Relaxed structures: Fm-3m CaSe(100) on F-43m CdSe(110)

3 cells of CaSe(100) on 2 of CdSe(110), with [011] along [1-10]; the film is strained by +3.2% and −2.7% in the plane and +0.1% along its normal. The learned potential PET-MAD placed the film on the substrate, for up to three pairs of terminations. DFT then relaxed up to 6 Å on each side of the interface, with the rest of the substrate held and the rest of the film rigid, and the same atoms of each slab alone.

The interface (21 Ca, 22 Cd and 43 Se atoms), relaxed in r2SCAN+rVV10:
86
Lattice="4.3211 0 0 0 12.2218 0 0 0 56" pbc="T T F"
Se 2.166 1.693 6.864
Se 2.166 7.804 6.864
Cd 0.005 0.479 7.596
Cd 0.005 6.59 7.596
Cd 2.165 3.071 9.089
Cd 2.165 9.182 9.089
Se 0.004 4.598 9.258
Se 0.004 10.708 9.258
Se 2.165 1.574 11.326
Se 2.165 7.685 11.326
Cd 0.005 0.041 11.415
Cd 0.005 6.152 11.415
Cd 2.161 3.056 13.521
Se 0 4.583 13.521
Cd 2.161 9.166 13.521
Se 0 10.694 13.521
Cd 0 0 15.681
Se 2.161 1.528 15.681
Cd 0 6.111 15.681
Se 2.161 7.639 15.681
Cd 2.161 3.056 17.842
Se 0 4.583 17.842
Cd 2.161 9.166 17.842
Se 0 10.694 17.842
Cd 0 0 20.002
Se 2.161 1.528 20.002
Cd 0 6.111 20.002
Se 2.161 7.639 20.002
Cd 2.161 3.056 22.163
Se 0 4.583 22.163
Cd 2.161 9.166 22.163
Se 0 10.694 22.163
Se 2.153 7.481 24.208
Cd 4.314 0.108 24.265
Se 2.153 1.625 24.365
Cd 4.313 5.965 24.428
Cd 2.144 9.207 26.154
Se 4.304 10.668 26.293
Cd 2.147 3.016 26.64
Se 4.307 4.588 26.724
Cd 4.3 6.546 28.535
Se 2.14 7.99 28.463
Se 2.137 1.258 28.59
Cd 4.297 11.98 28.569
Se 4.295 10.839 31.146
Ca 2.134 8.758 31.253
Ca 2.134 0.74 31.411
Se 4.295 6.626 31.359
Se 4.294 2.705 31.506
Ca 2.133 4.607 31.514
Se 2.132 8.788 34.245
Se 2.131 0.603 34.344
Ca 4.292 6.739 34.328
Ca 4.292 10.823 34.279
Ca 4.292 2.663 34.365
Se 2.131 4.723 34.386
Ca 2.13 0.632 37.278
Se 4.29 2.669 37.278
Ca 2.13 4.706 37.278
Se 4.29 6.743 37.278
Ca 2.13 8.78 37.278
Se 4.29 10.817 37.278
Se 2.13 0.632 40.239
Ca 4.29 2.669 40.239
Se 2.13 4.706 40.239
Ca 4.29 6.743 40.239
Se 2.13 8.78 40.239
Ca 4.29 10.817 40.239
Ca 2.13 0.632 43.201
Se 4.29 2.669 43.201
Ca 2.13 4.706 43.201
Se 4.29 6.743 43.201
Ca 2.13 8.78 43.201
Se 4.29 10.817 43.201
Se 2.128 0.631 46.132
Se 2.128 4.705 46.132
Se 2.128 8.779 46.132
Ca 4.291 2.669 46.175
Ca 4.291 6.743 46.175
Ca 4.291 10.816 46.175
Ca 2.13 0.631 49.023
Ca 2.13 4.705 49.023
Ca 2.13 8.779 49.023
Se 4.29 2.668 49.136
Se 4.29 6.742 49.136
Se 4.29 10.816 49.136

The strained slab of Fm-3m CaSe(100) alone (21 Ca and 21 Se atoms), relaxed in r2SCAN+rVV10:
42
Lattice="4.3211 0 0 0 12.2218 0 0 0 32" pbc="T T F"
Se 4.285 2.671 7.103
Se 4.284 6.746 7.103
Se 4.285 10.819 7.105
Ca 2.126 0.636 7.217
Ca 2.123 4.708 7.218
Ca 2.125 8.783 7.216
Se 2.124 0.635 10.107
Ca 4.285 2.672 10.065
Se 2.124 4.709 10.108
Ca 4.285 6.745 10.064
Se 2.124 8.784 10.106
Ca 4.286 10.82 10.064
Ca 2.126 0.636 13.039
Se 4.286 2.673 13.039
Ca 2.126 4.71 13.039
Se 4.286 6.747 13.039
Ca 2.126 8.784 13.039
Se 4.286 10.821 13.039
Se 2.126 0.636 16.001
Ca 4.286 2.673 16.001
Se 2.126 4.71 16.001
Ca 4.286 6.747 16.001
Se 2.126 8.784 16.001
Ca 4.286 10.821 16.001
Ca 2.126 0.636 18.962
Se 4.286 2.673 18.962
Ca 2.126 4.71 18.962
Se 4.286 6.747 18.962
Ca 2.126 8.784 18.962
Se 4.286 10.821 18.962
Se 2.124 0.636 21.893
Ca 4.287 2.673 21.937
Se 2.124 4.71 21.893
Ca 4.287 6.747 21.937
Se 2.124 8.784 21.893
Ca 4.287 10.821 21.937
Ca 2.126 0.635 24.785
Ca 2.126 4.709 24.785
Ca 2.126 8.783 24.785
Se 4.286 2.672 24.898
Se 4.286 6.746 24.898
Se 4.286 10.82 24.898
